Computed properties of CaRhSn3 (I4mm)

This crystal was modelled from CaRhGe3 (I4mm; itself a constructed crystal) by replacing Ge by Sn.

The geometry is from r2SCAN (our DFT code, 500 eV cutoff) under symmetry constraints. Values from PBEsol (our DFT code) follow a separate relaxation.

Computing times, on virtual CPUs of a shared AMD EPYC server
Method | k-points | One run
r2SCAN (our DFT code) | 9×9×9 | 57 s on 1 CPU
PBEsol (our DFT code) | 9×9×9 | 38 s on 1 CPU
rSCAN (VASP) | 9×9×9 | not given
HSE06 (our DFT code) | 7×7×7 | 62 s on 4 CPUs
One run is the wall time to compute the 5-atom cell from scratch, at fixed geometry with those k-points, plus any analysis of its bands, orbitals and charges, which differs between methods.

The plasma energy is the unscreened one, from the bands' slopes on the Fermi surface, which was sampled on a fine grid of its own, and not on the k-mesh. It is not the plasmon's energy, which is shifted by transitions between bands. Among metals that have been measured, Drude fits to optical data mostly come within 10% of such values for simple and noble metals. They are up to about 40% lower for transition metals and their compounds, and lower still for strongly correlated ones. The mean over directions is a root mean square. The resistivity is only the part that phonons cause in a perfect, ordered crystal, by the Boltzmann equation with harmonic phonons and no thermal expansion. In tests, half of 74 compounds measured 1.1 to 2 times r2SCAN's value, or 1.2 to 2.1 times PBEsol's, in part from their defects. A quarter measured more, carbides often several times as much, and a few about a third less than was computed. The mean over directions is the inverse of the mean conductivity, and is near a polycrystal's value.

The crystal is tetragonal (I4mm). Its primitive cell in extended XYZ format, in Å:
5
Lattice="0 -4.752 0 -4.752 0 0 2.376 -2.376 -5.5232" pbc="T T T"
Ca 0 -4.752 -0.015
Sn 0 -4.752 -4.721
Sn -2.376 -4.752 -2.784
Sn 0 -2.376 -2.784
Rh -2.376 -2.376 -1.714

Method | Formation energy (eV/atom) | Volume per atom (Å³) | Resistivity from phonons at 300 K (mean over directions), in μΩ cm | Drude plasma energy (mean over directions), in eV
r2SCAN | −0.499 | 24.94 | 36.1 | 3.98
PBEsol | −0.517 | 24.51 | 35.3 | 3.99

It has no band gap in r2SCAN, and the states at the Fermi level are mainly Sn p and Rh d. It has none in HSE06 either.

At 0 K, r2SCAN finds no imaginary vibration in a supercell of 135 atoms.